Relaxed surfaces of IrMo2Nb3Te8 (P1)

Miller indices refer to the conventional cell with roughly a = 7.2 Å, b = 7.2 Å, c = 7.2 Å, alpha = 94.2°, beta = 91.8°, gamma = 93.0°. A slab's termination, or an adsorbate's site, needn't be the most stable one. Unless it was free, the lattice is the bulk crystal's, which may come from another functional.

A (001) slab (IrMo2Nb3Te8), relaxed in RPBE with the first 7 atoms held:
14
Lattice="7.3365 0 0 -0.3996 7.3524 0 0 0 20.4792" pbc="T T F"
Te 1.278 4.311 6.177
Nb 3.735 3.32 7.034
Te 5.231 5.642 6.965
Te 2.585 0.75 7.244
Te 6.072 1.839 8.048
Nb 2.668 5.469 8.363
Mo 1.402 2.989 8.619
Nb 5.179 4.08 9.407
Mo 3.627 1.734 9.603
Te 0.429 5.302 10.021
Te 4.057 6.429 10.726
Ir 2.703 4.07 10.772
Te 1.379 1.781 11.108
Te 4.831 2.871 11.885

A (001) slab with H added as an adsorbate (HIrMo2Nb3Te8), relaxed in RPBE with the first 7 atoms held:
15
Lattice="7.3365 0 0 -0.3996 7.3524 0 0 0 20.4792" pbc="T T F"
Te 1.278 4.311 6.177
Nb 3.735 3.32 7.034
Te 5.231 5.642 6.965
Te 2.585 0.75 7.244
Te 6.072 1.839 8.048
Nb 2.668 5.469 8.363
Mo 1.402 2.989 8.619
Nb 5.159 4.076 9.421
Mo 3.634 1.744 9.603
Te 0.414 5.278 9.999
Te 4.053 6.433 10.684
Ir 2.674 4.052 10.829
Te 1.365 1.735 11.088
Te 4.845 2.852 11.892
H 2.313 4.467 12.353

A (001) slab with H added as an adsorbate (HIrMo2Nb3Te8), relaxed in RPBE with the first 7 atoms held:
15
Lattice="7.3365 0 0 -0.3996 7.3524 0 0 0 20.4792" pbc="T T F"
Te 4.822 2.922 6.109
Te 1.382 1.791 6.875
Ir 2.67 4.099 7.215
Te 4.019 6.469 7.24
Te 0.388 5.329 8.039
Mo 3.639 1.779 8.387
Nb 5.117 4.149 8.591
Mo 1.37 2.958 9.341
Nb 2.673 5.453 9.669
Te 6.064 1.849 9.933
Te 2.55 0.74 10.745
Nb 3.767 3.232 10.994
Te 5.186 5.587 11.12
Te 1.179 4.306 11.738
H 2.673 3.411 12.581

A (001) slab with S added as an adsorbate (IrMo2Nb3STe8), relaxed in RPBE with the first 7 atoms held:
15
Lattice="7.3365 0 0 -0.3996 7.3524 0 0 0 20.4792" pbc="T T F"
Te 4.822 2.922 6.109
Te 1.382 1.791 6.875
Ir 2.67 4.099 7.215
Te 4.019 6.469 7.24
Te 0.388 5.329 8.039
Mo 3.639 1.779 8.387
Nb 5.117 4.149 8.591
Mo 1.428 2.962 9.359
Nb 2.745 5.384 9.647
Te 6.037 1.806 9.887
Te 2.461 0.724 10.695
Te 5.18 5.458 11.105
Nb 4.017 2.972 11.603
Te 1.479 4.137 11.859
S 4.675 2.475 13.607
